Relaxed point defects in EuPd3 (Pm-3m)

Each is one defect in a periodic cell, named by the atoms that it adds and removes. Nearby atoms may have rearranged, and its site needn't be the most stable one. Unless it was free, the lattice is the bulk crystal's, which may come from another functional.

One interstitial H atom (Eu4HPd12, net moment 13.5 μB), relaxed in r2SCAN with the lattice free:
17
Lattice="0.0011 4.1692 0.0017 4.1692 0.0011 0.0017 -0.0067 -0.0067 -16.6957" pbc="T T T"
Pd 2.069 2.059 -16.662
Eu 4.155 4.145 -16.656
Pd 4.139 2.046 -14.611
Pd 2.056 4.129 -14.611
Pd 2.049 2.039 -12.522
Eu 4.135 4.125 -12.535
Pd 4.134 2.039 -10.457
Pd 2.049 4.124 -10.457
Pd 2.047 2.037 -8.387
Eu 4.133 4.123 -8.383
Pd 4.127 2.036 -6.305
Pd 2.046 4.117 -6.305
Pd 2.056 2.046 -4.314
Eu 4.125 4.115 -4.235
H 1.494 1.484 -2.724
Pd 4.089 2.057 -2.075
Pd 2.067 4.079 -2.075
